Relaxed point defects in Mg6NaLi2Ga3Te12 (Pmn21)

Each is one defect in a periodic cell, named by the atoms that it adds and removes. Nearby atoms may have rearranged, and its site needn't be the most stable one. Unless it was free, the lattice is the bulk crystal's, which may come from another functional.

Te in place of one Li atom (Ga12Li7Mg24Na4Te49, charge +2, atomic moments summing to 0.6 μB), relaxed in r2SCAN+rVV10:
96
Lattice="0 7.6835 -7.326 0 7.6835 7.326 27.5288 0 0" pbc="T T T"
Te 13.772 6.136 -4.73
Te 22.9 6.344 -4.74
Te 4.514 6.38 -4.669
Te 18.419 6.586 -4.625
Te 2.176 10.144 -4.591
Te 25.291 10.165 -4.59
Te 16.399 10.268 -4.606
Te 11.176 10.182 -4.544
Te 20.704 10.193 -4.545
Te 27.48 6.526 -4.447
Te 6.809 10.184 -4.444
Te 9.041 6.5 -4.282
Mg 2.211 5.132 -3.679
Mg 25.16 5.131 -3.706
Mg 16.218 5.207 -3.703
Mg 20.635 5.157 -3.675
Li 4.441 8.909 -3.655
Li 22.993 8.872 -3.714
Na 13.865 8.977 -3.722
Ga 18.527 9.036 -3.703
Ga 27.477 9.049 -3.711
Mg 6.66 5.039 -3.626
Mg 11.467 5.156 -3.592
Ga 9.015 9.106 -3.601
Te 18.395 1.353 -1.074
Te 27.487 1.461 -1.057
Te 9.096 1.661 -1.122
Te 18.395 9.025 -1.081
Te 27.508 9.369 -1.109
Te 22.879 1.101 -0.974
Te 22.887 8.768 -0.967
Te 9.101 9.05 -0.992
Te 2.745 12.656 -0.995
Te 11.861 12.741 -1.024
Te 4.555 1.137 -0.941
Te 2.556 5.131 -0.91
Te 24.939 5.095 -0.932
Te 6.912 5.163 -0.854
Te 15.992 5.224 -0.922
Te 20.622 5.171 -0.884
Te 4.622 8.762 -0.927
Te 24.91 12.784 -0.926
Te 16.088 12.885 -0.908
Te 20.625 12.85 -0.893
Te 13.79 1.169 -0.808
Te 11.568 5.234 -0.831
Te 6.844 12.934 -0.794
Te 13.789 8.866 -0.699
Na 27.473 6.512 -0.164
Na 0.056 13.938 -0.181
Mg 16.144 2.574 -0.051
Li 18.346 6.493 -0.065
Mg 2.278 2.513 -0.036
Mg 20.689 2.526 -0.015
Mg 25.102 2.473 -0.045
Mg 11.552 2.575 0.017
Ga 4.687 6.312 -0.014
Ga 13.83 6.33 -0.003
Ga 22.815 6.319 -0.035
Li 9.206 6.476 -0.005
Mg 2.371 10.084 0.044
Mg 11.443 10.109 0.02
Mg 6.782 10.23 -0.005
Mg 16.167 10.232 -0.001
Mg 20.689 10.202 -0.026
Mg 25.073 10.17 -0.017
Ga 22.802 14.026 -0.035
Ga 13.982 14.064 0.013
Li 18.404 14.203 -0.039
Mg 6.666 2.564 0.099
Ga 4.619 14.101 0.055
Te 9.866 14.498 0.196
Te 13.8 6.048 2.596
Te 4.578 6.289 2.606
Te 22.912 6.34 2.586
Te 18.43 6.6 2.685
Te 9.074 6.56 2.781
Te 6.741 10.121 2.783
Te 2.175 10.16 2.801
Te 20.699 10.198 2.771
Te 25.305 10.16 2.76
Te 11.151 10.261 2.768
Te 16.388 10.271 2.76
Te 27.491 6.513 2.884
Na 13.819 8.919 3.444
Mg 11.365 5.183 3.478
Ga 8.985 9.05 3.523
Mg 2.241 5.107 3.556
Mg 25.168 5.121 3.629
Mg 16.26 5.192 3.622
Mg 20.638 5.162 3.641
Li 4.423 8.806 3.628
Li 22.985 8.873 3.606
Ga 18.531 9.04 3.632
Mg 6.831 5.176 3.717
Ga 27.475 9.021 3.661

Te in place of one Li atom (Ga12Li7Mg24Na4Te49, charge -2, atomic moments summing to 0.6 μB), relaxed in r2SCAN+rVV10:
96
Lattice="0 7.6835 -7.326 0 7.6835 7.326 27.5288 0 0" pbc="T T T"
Te 9.059 6.548 -4.809
Te 4.584 6.341 -4.731
Te 13.754 6.308 -4.708
Te 22.879 6.387 -4.66
Te 2.169 10.166 -4.557
Te 6.825 10.184 -4.563
Te 11.052 10.199 -4.647
Te 18.362 6.651 -4.451
Te 25.284 10.207 -4.507
Te 16.323 10.357 -4.491
Te 27.508 6.528 -4.364
Te 20.608 10.26 -4.445
Mg 11.296 5.199 -3.869
Mg 2.352 5.147 -3.665
Mg 6.923 5.158 -3.749
Mg 25.171 5.178 -3.652
Li 4.551 8.878 -3.708
Ga 8.982 8.894 -3.724
Mg 16.055 5.22 -3.633
Mg 20.57 5.215 -3.586
Li 22.926 8.949 -3.646
Na 13.674 9.148 -3.585
Ga 27.504 9.062 -3.638
Ga 18.394 9.108 -3.545
Te 13.316 12.1 -1.294
Te 9.085 1.193 -1.134
Te 27.49 1.713 -1.053
Te 11.559 4.994 -1.073
Te 9.045 8.721 -1.108
Te 4.593 1.084 -0.959
Te 18.349 1.572 -1.031
Te 27.468 9.238 -1.023
Te 13.797 1.13 -0.878
Te 22.844 1.2 -0.864
Te 2.591 5.142 -0.886
Te 6.85 5.077 -0.94
Te 16.006 5.223 -0.863
Te 24.866 5.192 -0.87
Te 4.634 8.806 -0.932
Te 22.814 8.919 -0.868
Te 18.204 9.175 -0.934
Te 2.503 12.757 -0.94
Te 10.233 12.771 -0.945
Te 7.009 12.922 -0.86
Te 25.015 12.904 -0.854
Te 20.572 5.32 -0.777
Te 20.693 12.949 -0.837
Te 13.625 8.662 -0.574
Te 16.67 13.173 -0.635
Li 9.246 6.213 -0.152
Mg 11.191 10.256 -0.174
Mg 11.355 2.379 -0.105
Na -0.002 6.383 -0.088
Mg 6.947 10.229 -0.099
Mg 15.777 10.506 -0.105
Ga 4.715 13.944 -0.07
Na 0.082 14.24 -0.079
Mg 6.882 2.435 -0.045
Mg 2.441 2.511 -0.023
Mg 15.979 2.612 0.036
Mg 25.085 2.572 0.032
Ga 13.68 6.153 -0.021
Ga 4.763 6.341 -0.018
Mg 2.384 10.158 -0.037
Mg 25.102 10.262 0.007
Ga 22.862 14.086 0.028
Mg 20.626 2.666 0.077
Ga 22.768 6.457 0.05
Li 18.202 6.617 0.062
Mg 20.533 10.3 0.055
Ga 14.276 14.092 0.057
Li 18.776 14.565 0.194
Te 9.08 6.616 2.545
Te 13.604 5.774 2.556
Te 4.637 6.3 2.615
Te 11.154 10.239 2.643
Te 22.854 6.395 2.683
Te 6.824 10.192 2.711
Te 16.216 10.308 2.735
Te 18.219 6.623 2.826
Te 2.184 10.175 2.761
Te 20.59 10.249 2.849
Te 25.273 10.204 2.799
Te 27.499 6.558 2.949
Na 13.662 8.705 3.296
Mg 2.327 5.146 3.624
Li 4.566 8.869 3.605
Ga 9.027 9.05 3.596
Mg 6.997 5.143 3.666
Mg 25.172 5.193 3.68
Mg 20.493 5.257 3.678
Li 22.914 8.955 3.684
Ga 18.344 9.108 3.656
Ga 27.507 9.094 3.665
Mg 11.096 5.085 3.769
Mg 15.956 5.223 3.985

Te in place of one Mg atom (Ga12Li8Mg23Na4Te49, charge +2), relaxed in r2SCAN+rVV10:
96
Lattice="0 7.6835 -7.326 0 7.6835 7.326 27.5288 0 0" pbc="T T T"
Te 13.795 6.021 -4.717
Te 4.585 6.324 -4.724
Te 22.924 6.338 -4.726
Te 9.085 6.563 -4.574
Te 18.443 6.594 -4.613
Te 2.199 10.152 -4.569
Te 25.327 10.15 -4.575
Te 16.389 10.261 -4.559
Te 6.808 10.18 -4.538
Te 11.174 10.241 -4.478
Te 20.708 10.198 -4.528
Te 27.514 6.505 -4.426
Na 13.826 8.909 -3.901
Ga 8.987 9.041 -3.756
Mg 2.273 5.111 -3.717
Mg 25.197 5.115 -3.699
Mg 16.27 5.203 -3.679
Mg 20.67 5.158 -3.652
Mg 11.359 5.29 -3.689
Li 4.462 8.854 -3.717
Li 23.02 8.867 -3.705
Ga 18.545 9.041 -3.684
Ga 27.514 9.023 -3.682
Mg 6.821 5.182 -3.614
Te 9.169 1.394 -1.066
Te 18.415 1.354 -1.053
Te 0.005 1.571 -1.084
Te 18.398 9.023 -1.058
Te 0.004 9.244 -1.078
Te 22.895 1.091 -0.953
Te 4.646 8.787 -0.964
Te 22.893 8.776 -0.955
Te 8.982 8.919 -1.041
Te 4.643 1.119 -0.932
Te 2.635 5.092 -0.943
Te 24.913 5.086 -0.928
Te 11.547 5.166 -0.906
Te 15.985 5.225 -0.894
Te 20.607 5.174 -0.863
Te 2.609 12.785 -0.941
Te 24.913 12.767 -0.931
Te 6.907 12.879 -0.859
Te 15.981 12.912 -0.93
Te 20.608 12.856 -0.861
Te 11.517 13.181 -0.889
Te 6.938 5.228 -0.84
Te 13.918 8.745 -0.782
Te 13.787 1.215 -0.706
Na -0.002 6.376 -0.16
Te 11.436 10.286 -0.071
Na 27.508 14.076 -0.141
Mg 2.373 2.486 -0.014
Mg 11.454 2.536 0.049
Mg 20.723 2.532 -0.002
Mg 25.126 2.472 -0.028
Mg 6.821 2.564 -0.03
Mg 16.188 2.566 -0.002
Ga 13.765 6.19 0.03
Ga 4.693 6.344 -0.007
Ga 22.814 6.331 -0.022
Li 9.253 6.372 0.035
Li 18.362 6.501 -0.019
Mg 2.376 10.172 -0.031
Mg 20.713 10.21 -0.009
Mg 25.126 10.156 -0.028
Mg 16.244 10.318 0.034
Ga 4.676 14.035 -0.016
Ga 22.816 14.011 -0.02
Ga 13.888 14.078 0.04
Li 18.36 14.19 -0.038
Li 9.062 14.252 0.019
Mg 6.708 10.29 0.066
Te 13.751 6.082 2.622
Te 4.581 6.337 2.608
Te 22.92 6.338 2.599
Te 9.066 6.535 2.749
Te 18.438 6.59 2.723
Te 2.202 10.15 2.744
Te 6.781 10.203 2.845
Te 20.712 10.195 2.791
Te 25.325 10.152 2.75
Te 16.406 10.269 2.783
Te 27.508 6.51 2.887
Te 11.134 10.214 2.864
Mg 2.266 5.119 3.609
Mg 25.196 5.116 3.623
Mg 11.332 5.215 3.612
Mg 16.237 5.203 3.602
Na 13.879 8.929 3.575
Li 23.022 8.866 3.623
Ga 27.515 9.027 3.637
Mg 6.8 5.138 3.685
Mg 20.668 5.161 3.678
Li 4.438 8.852 3.651
Ga 8.885 8.96 3.656
Ga 18.561 9.033 3.654

Te in place of one Mg atom (Ga12Li8Mg23Na4Te49, charge +1, atomic moments summing to 0.6 μB), relaxed in r2SCAN+rVV10:
96
Lattice="0 7.6835 -7.326 0 7.6835 7.326 27.5288 0 0" pbc="T T T"
Te 13.748 5.963 -4.749
Te 4.584 6.311 -4.714
Te 22.914 6.332 -4.729
Te 9.083 6.565 -4.554
Te 18.42 6.598 -4.611
Te 2.195 10.147 -4.568
Te 25.321 10.146 -4.575
Te 6.79 10.157 -4.521
Te 11.124 10.24 -4.532
Te 20.712 10.192 -4.537
Te 16.4 10.277 -4.54
Te 27.515 6.5 -4.415
Na 13.777 8.895 -4.084
Mg 2.289 5.104 -3.702
Mg 25.193 5.117 -3.705
Mg 16.223 5.194 -3.699
Mg 20.64 5.163 -3.661
Li 4.474 8.843 -3.697
Li 23.012 8.865 -3.709
Ga 8.973 9.035 -3.652
Ga 18.54 9.046 -3.669
Ga 27.518 9.024 -3.681
Mg 6.845 5.152 -3.622
Mg 11.328 5.26 -3.631
Te 18.421 1.329 -1.061
Te 0.002 1.57 -1.08
Te 0.001 9.242 -1.076
Te 22.902 1.097 -0.954
Te 9.135 1.371 -1.046
Te 13.987 8.699 -0.959
Te 22.904 8.778 -0.955
Te 9.133 9.027 -1.029
Te 18.437 9.041 -1.048
Te 11.483 13.234 -0.978
Te 4.638 1.092 -0.931
Te 2.616 5.079 -0.93
Te 24.909 5.089 -0.931
Te 11.554 5.203 -0.863
Te 16.018 5.203 -0.911
Te 20.604 5.175 -0.867
Te 4.636 8.772 -0.945
Te 2.582 12.779 -0.924
Te 24.904 12.767 -0.936
Te 6.885 12.851 -0.859
Te 15.937 12.898 -0.917
Te 20.606 12.86 -0.865
Te 6.927 5.195 -0.837
Te 13.812 1.262 -0.617
Na -0.002 6.376 -0.158
Na 27.493 14.08 -0.131
Mg 2.393 2.469 -0.018
Mg 6.822 2.54 0.005
Mg 20.709 2.526 -0.013
Mg 25.131 2.476 -0.028
Mg 11.415 2.557 0.019
Mg 16.217 2.58 0.017
Ga 13.801 6.231 -0.005
Ga 4.701 6.325 -0.007
Ga 22.805 6.33 -0.026
Li 9.231 6.483 -0.02
Li 18.344 6.512 -0.028
Mg 2.391 10.16 -0.028
Mg 6.812 10.213 0.007
Mg 20.729 10.22 0.001
Mg 25.133 10.156 -0.027
Mg 16.181 10.253 -0.024
Ga 4.681 14.006 -0.009
Ga 22.806 14.016 -0.027
Ga 13.805 14.087 0.003
Li 9.05 14.234 0.04
Li 18.312 14.161 -0.044
Te 11.938 10.539 0.189
Te 13.764 6.159 2.596
Te 4.577 6.324 2.614
Te 22.91 6.337 2.597
Te 9.045 6.531 2.724
Te 18.419 6.577 2.722
Te 2.191 10.142 2.749
Te 16.383 10.254 2.745
Te 25.315 10.15 2.752
Te 6.773 10.186 2.81
Te 20.697 10.196 2.799
Te 27.506 6.504 2.893
Te 11.115 10.204 2.981
Mg 11.338 5.203 3.536
Mg 2.279 5.114 3.623
Mg 25.19 5.116 3.616
Mg 16.188 5.22 3.625
Li 4.461 8.848 3.646
Li 23.003 8.87 3.617
Ga 18.523 9.028 3.638
Ga 27.512 9.024 3.639
Mg 6.816 5.113 3.68
Mg 20.645 5.154 3.667
Ga 8.877 8.949 3.664
Na 13.843 8.976 3.68

Na in place of one Te atom (Ga12Li8Mg24Na5Te47, charge +1), relaxed in r2SCAN+rVV10:
96
Lattice="0 7.6835 -7.326 0 7.6835 7.326 27.5288 0 0" pbc="T T T"
Te 13.663 5.675 -4.84
Te 4.659 6.346 -4.792
Te 22.91 6.341 -4.769
Te 2.183 10.176 -4.676
Te 18.37 6.619 -4.622
Te 20.643 10.212 -4.583
Te 25.308 10.167 -4.625
Te 6.748 10.383 -4.6
Te 0.003 6.525 -4.504
Te 16.274 10.247 -4.487
Te 10.865 10.362 -4.443
Te 9.075 6.842 -4.276
Na 13.553 8.828 -4.082
Li 4.484 8.925 -3.851
Mg 25.207 5.133 -3.767
Mg 2.328 5.163 -3.802
Li 22.969 8.89 -3.765
Ga 27.514 9.045 -3.761
Mg 6.949 5.147 -3.736
Mg 16.195 5.196 -3.674
Mg 20.614 5.185 -3.715
Ga 18.476 9.07 -3.683
Mg 11.202 5.283 -3.479
Ga 8.687 9.318 -2.942
Te 0.033 9.26 -1.151
Te 18.344 1.409 -1.092
Te 27.513 1.559 -1.146
Te 4.736 8.763 -1.09
Te 18.405 9.073 -1.062
Te 22.879 1.126 -0.995
Te 9.059 1.439 -1.01
Te 2.66 5.104 -1.02
Te 24.934 5.12 -0.988
Te 22.897 8.813 -0.998
Te 2.695 12.699 -1.026
Te 24.936 12.812 -0.975
Te 6.964 5.124 -0.881
Te 20.611 5.206 -0.915
Te 15.939 5.333 -0.888
Te 20.608 12.896 -0.906
Te 7.061 12.964 -0.913
Te 15.943 12.967 -0.913
Te 11.473 13.055 -0.896
Te 13.665 8.979 -0.832
Te 11.573 5.27 -0.718
Na 9.267 7.271 -0.544
Te 13.779 1.308 -0.41
Mg 7.013 10.232 -0.436
Na 0.026 6.394 -0.201
Na 0.075 14.043 -0.236
Mg 2.367 2.485 -0.124
Mg 6.622 2.45 -0.074
Mg 25.12 2.502 -0.086
Mg 20.673 2.551 -0.063
Ga 4.759 6.324 -0.089
Ga 22.82 6.355 -0.081
Li 18.341 6.534 -0.055
Mg 2.458 10.101 -0.103
Mg 25.15 10.184 -0.098
Mg 16.102 10.261 -0.117
Ga 4.752 13.96 -0.084
Ga 22.817 14.04 -0.07
Ga 13.742 14.096 -0.064
Li 18.323 14.234 -0.062
Mg 20.71 10.251 -0.034
Mg 11.378 2.573 0.09
Mg 16.193 2.713 0.067
Ga 13.78 6.487 0.089
Li 9.227 14.336 0.253
Mg 12.398 10.975 0.687
Li 8.841 4.087 1.356
Te 22.92 6.345 2.547
Te 4.567 6.484 2.518
Te 6.964 10.238 2.486
Te 13.795 6.309 2.691
Te 18.406 6.587 2.705
Te 9.144 6.661 2.675
Te 2.197 10.191 2.669
Te 25.328 10.163 2.687
Te 16.355 10.274 2.69
Te 0.011 6.513 2.847
Te 20.669 10.208 2.766
Te 11.21 10.295 3.059
Mg 2.339 5.14 3.526
Li 4.594 9.042 3.45
Mg 25.205 5.139 3.572
Mg 16.179 5.222 3.629
Mg 20.644 5.178 3.623
Mg 6.811 5.35 3.637
Mg 11.405 5.271 3.626
Li 22.997 8.888 3.566
Ga -0.002 9.039 3.572
Ga 18.479 9.053 3.598
Ga 8.986 9.087 3.661
Na 13.874 9.064 3.904
Te 4.549 8.705 6.222

Na in place of one Te atom (Ga12Li8Mg24Na5Te47, charge +3), relaxed in r2SCAN+rVV10:
96
Lattice="0 7.6835 -7.326 0 7.6835 7.326 27.5288 0 0" pbc="T T T"
Te 13.765 6.367 -4.778
Te 4.636 6.238 -4.747
Te 22.895 6.24 -4.748
Te 9.047 6.685 -4.705
Te 18.483 6.685 -4.706
Te 11.012 10.385 -4.683
Te 16.518 10.383 -4.684
Te 6.691 10.325 -4.5
Te 20.838 10.326 -4.5
Te 2.15 10.202 -4.437
Te 25.383 10.211 -4.437
Te 0 6.363 -4.24
Na 13.764 9.265 -3.904
Mg 11.378 5.391 -3.781
Mg 16.152 5.391 -3.782
Mg 6.984 5.165 -3.662
Mg 20.547 5.166 -3.663
Li 4.462 8.693 -3.74
Li 23.072 8.696 -3.745
Ga 8.978 9.107 -3.698
Ga 18.552 9.107 -3.698
Mg 2.431 5.071 -3.624
Mg 25.097 5.07 -3.625
Ga -0.001 8.894 -3.564
Mg 4.372 11.695 -2.963
Mg 23.152 11.693 -2.96
Te 9.123 1.367 -1.091
Te 18.407 1.368 -1.092
Te 9.155 9.118 -1.094
Te 18.375 9.118 -1.095
Te 2.554 12.776 -1.055
Te 6.656 12.768 -1.122
Te 20.874 12.769 -1.124
Te 24.975 12.777 -1.057
Te 11.554 5.288 -1.006
Te 15.975 5.288 -1.007
Te 0 9.289 -0.958
Te 4.611 1.13 -0.891
Te 22.919 1.131 -0.89
Te 13.764 1.293 -0.868
Te 0 1.534 -0.941
Te 2.626 5.065 -0.866
Te 24.903 5.066 -0.868
Te 6.962 5.213 -0.858
Te 20.568 5.215 -0.859
Te 4.614 8.793 -0.907
Te 22.916 8.796 -0.909
Te 11.571 12.982 -0.933
Te 15.958 12.983 -0.934
Te 13.765 8.919 -0.832
Na -0.001 6.372 -0.426
Li 9.156 14.144 -0.178
Li 18.372 14.146 -0.18
Mg 11.425 2.636 -0.134
Mg 16.103 2.635 -0.135
Ga 13.765 6.389 -0.108
Li 9.297 6.574 -0.133
Li 18.232 6.575 -0.134
Mg 11.477 10.326 -0.08
Mg 16.053 10.326 -0.081
Ga 13.764 14.166 -0.059
Mg 6.864 2.552 -0.01
Mg 20.666 2.554 -0.01
Ga 4.762 6.287 0.012
Ga 22.767 6.289 0.012
Mg 2.414 10.211 0.026
Mg 6.882 10.186 0.021
Mg 20.648 10.187 0.02
Mg 25.116 10.213 0.026
Ga 4.638 14.05 -0.025
Ga 22.892 14.05 -0.026
Mg 2.441 2.492 0.123
Mg 25.089 2.493 0.124
Na -0.001 14.027 0.091
Te 13.766 6.139 2.501
Te 4.493 6.288 2.623
Te 23.038 6.286 2.622
Te 9.291 6.763 2.61
Te 18.238 6.763 2.609
Te 11.154 10.444 2.694
Te 16.375 10.443 2.694
Te 2.269 10.069 2.827
Te 25.258 10.068 2.827
Te 6.816 10.214 2.795
Te 20.715 10.214 2.795
Mg 7.056 5.433 3.34
Mg 20.474 5.435 3.337
Na 13.765 9.029 3.389
Mg 11.407 5.267 3.628
Mg 16.124 5.265 3.628
Ga 9.089 9.172 3.614
Ga 18.441 9.173 3.613
Li 4.664 8.774 3.715
Li 22.864 8.772 3.717
Ga -0.001 9.73 3.902
Na 0.005 4.468 4.227

Na in place of one Te atom (Ga12Li8Mg24Na5Te47, charge -1), relaxed in r2SCAN+rVV10:
96
Lattice="0 7.6835 -7.326 0 7.6835 7.326 27.5288 0 0" pbc="T T T"
Te 4.692 6.382 -4.802
Te 13.723 6.225 -4.652
Te 22.926 6.344 -4.719
Te 18.377 6.6 -4.586
Te 2.244 10.169 -4.633
Te 25.34 10.176 -4.579
Te 0.032 6.536 -4.469
Te 9.16 6.708 -4.538
Te 20.637 10.209 -4.523
Te 16.291 10.268 -4.545
Te 10.845 10.377 -4.521
Mg 2.406 5.187 -3.785
Mg 7.029 5.176 -3.811
Li 4.629 8.948 -3.762
Na 13.51 9.137 -3.768
Mg 25.244 5.143 -3.734
Mg 11.295 5.241 -3.657
Mg 16.101 5.246 -3.667
Mg 20.608 5.188 -3.675
Li 22.983 8.91 -3.714
Ga 0.045 9.062 -3.72
Ga 18.427 9.058 -3.665
Ga 8.591 9.16 -3.126
Te 0.042 1.674 -1.117
Te 0.106 9.275 -1.108
Te 9.107 1.447 -1
Te 18.34 1.416 -1.044
Te 2.709 5.183 -1.003
Te 7.006 5.199 -0.963
Te 5.017 8.893 -0.992
Te 18.31 9.097 -1.036
Te 2.662 12.731 -0.993
Te 22.895 1.145 -0.933
Te 20.613 5.226 -0.866
Te 24.939 5.151 -0.945
Te 15.918 5.3 -0.879
Te 22.902 8.851 -0.934
Te 24.965 12.836 -0.931
Te 7.032 12.861 -0.935
Te 15.941 12.896 -0.859
Te 20.617 12.908 -0.865
Te 11.521 5.173 -0.836
Te 11.516 12.872 -0.833
Te 13.762 1.191 -0.7
Te 13.469 8.936 -0.677
Na 9.292 7.269 -0.464
Mg 6.644 2.516 -0.235
Na 0.064 6.398 -0.155
Mg 7.691 10.172 -0.196
Na 0.108 14.146 -0.215
Mg 2.488 2.555 -0.092
Ga 4.852 6.433 -0.116
Mg 2.637 10.101 -0.148
Mg 15.9 10.213 -0.073
Mg 25.21 10.193 -0.067
Ga 4.802 13.947 -0.101
Mg 25.153 2.525 -0.044
Mg 16.042 2.645 -0.008
Mg 20.653 2.56 -0.005
Ga 13.675 6.412 0.011
Ga 22.819 6.38 -0.037
Li 18.272 6.537 -0.032
Mg 20.635 10.244 -0.008
Ga 13.709 14.008 0.049
Ga 22.827 14.042 -0.023
Li 18.263 14.207 -0.039
Li 9.238 14.254 0.05
Mg 11.475 2.517 0.089
Mg 10.84 10.255 0.075
Li 8.928 4.099 1.202
Te 6.66 2.773 2.503
Te 4.592 6.509 2.505
Te 13.755 6.14 2.628
Te 22.921 6.343 2.597
Te 2.21 10.228 2.638
Te 6.93 10.239 2.633
Te 18.38 6.606 2.747
Te 9.144 6.679 2.712
Te 25.339 10.161 2.727
Te 16.358 10.319 2.713
Te 20.669 10.208 2.8
Te 0.044 6.53 2.91
Te 11.253 10.297 2.857
Li 4.594 9.04 3.453
Mg 2.421 5.145 3.555
Mg 25.235 5.157 3.607
Mg 6.847 5.309 3.606
Li 22.996 8.901 3.613
Na 13.812 8.976 3.597
Ga 0.053 9.076 3.598
Ga 18.449 9.077 3.648
Mg 11.343 5.244 3.702
Mg 16.134 5.212 3.682
Mg 20.611 5.187 3.653
Ga 9.067 9.161 3.689
Te 4.546 8.698 6.185

Na in place of one Te atom (Ga12Li8Mg24Na5Te47, charge +2, atomic moments summing to 0.5 μB), loosely relaxed in r2SCAN+rVV10:
96
Lattice="0 7.6835 -7.326 0 7.6835 7.326 27.5288 0 0" pbc="T T T"
Te 13.764 6.344 -4.776
Te 4.628 6.261 -4.741
Te 22.901 6.261 -4.741
Te 9.057 6.688 -4.709
Te 18.473 6.688 -4.709
Te 11.033 10.374 -4.674
Te 16.497 10.374 -4.675
Te 6.71 10.329 -4.512
Te 20.82 10.33 -4.513
Te 2.17 10.196 -4.429
Te 25.361 10.199 -4.429
Te 0 6.242 -4.078
Na 13.765 9.233 -3.881
Mg 11.366 5.382 -3.781
Mg 16.163 5.383 -3.781
Mg 2.487 4.878 -3.69
Mg 25.042 4.877 -3.69
Mg 6.964 5.185 -3.673
Mg 20.565 5.184 -3.674
Li 4.464 8.715 -3.747
Li 23.067 8.716 -3.749
Ga 8.969 9.117 -3.709
Ga 18.561 9.117 -3.709
Ga 0 8.842 -3.569
Mg 4.262 11.736 -3.002
Mg 23.267 11.736 -3.002
Na 0.002 12.117 -3.03
Te 9.118 1.368 -1.096
Te 18.411 1.368 -1.096
Te 9.149 9.123 -1.101
Te 18.38 9.124 -1.102
Te 6.656 12.778 -1.128
Te 20.874 12.778 -1.128
Te 0 1.505 -0.979
Te 11.555 5.279 -1.002
Te 15.975 5.279 -1.002
Te 0.001 9.318 -0.971
Te 2.544 12.792 -1.012
Te 24.985 12.792 -1.012
Te 22.94 1.15 -0.87
Te 4.59 1.15 -0.871
Te 2.661 5.036 -0.91
Te 24.869 5.036 -0.911
Te 6.974 5.216 -0.871
Te 20.555 5.216 -0.872
Te 4.616 8.787 -0.932
Te 22.914 8.787 -0.934
Te 11.568 12.975 -0.932
Te 15.962 12.975 -0.932
Te 13.765 1.285 -0.848
Te 13.765 8.916 -0.816
Na 0 6.352 -0.568
Li 9.127 14.137 -0.189
Li 18.403 14.137 -0.189
Mg 11.415 2.625 -0.126
Mg 16.114 2.626 -0.127
Ga 13.765 6.38 -0.104
Li 9.288 6.578 -0.134
Li 18.242 6.578 -0.134
Mg 11.464 10.318 -0.078
Mg 16.066 10.319 -0.078
Ga 13.765 14.149 -0.057
Mg 6.843 2.559 -0.02
Mg 20.686 2.559 -0.021
Ga 4.753 6.282 -0.01
Ga 22.776 6.282 -0.011
Mg 6.852 10.193 -0.005
Mg 20.678 10.192 -0.006
Ga 4.636 14.065 -0.02
Ga 22.893 14.065 -0.02
Mg 2.355 2.486 0.127
Mg 25.174 2.486 0.127
Mg 2.42 10.211 0.069
Mg 25.11 10.211 0.069
Na 0 14.078 0.223
Te 13.764 6.134 2.508
Te 4.528 6.313 2.61
Te 23.003 6.313 2.609
Te 9.29 6.757 2.612
Te 18.239 6.757 2.612
Te 11.172 10.433 2.699
Te 16.359 10.434 2.699
Te 2.281 9.909 2.8
Te 25.247 9.908 2.8
Te 6.84 10.23 2.78
Te 20.691 10.229 2.779
Mg 7.05 5.42 3.349
Mg 20.48 5.42 3.348
Na 13.765 9.023 3.409
Mg 11.399 5.26 3.626
Mg 16.13 5.26 3.626
Ga 9.087 9.175 3.608
Ga 18.443 9.175 3.608
Li 4.671 8.809 3.733
Li 22.858 8.809 3.733
Ga 0 10.458 4.021
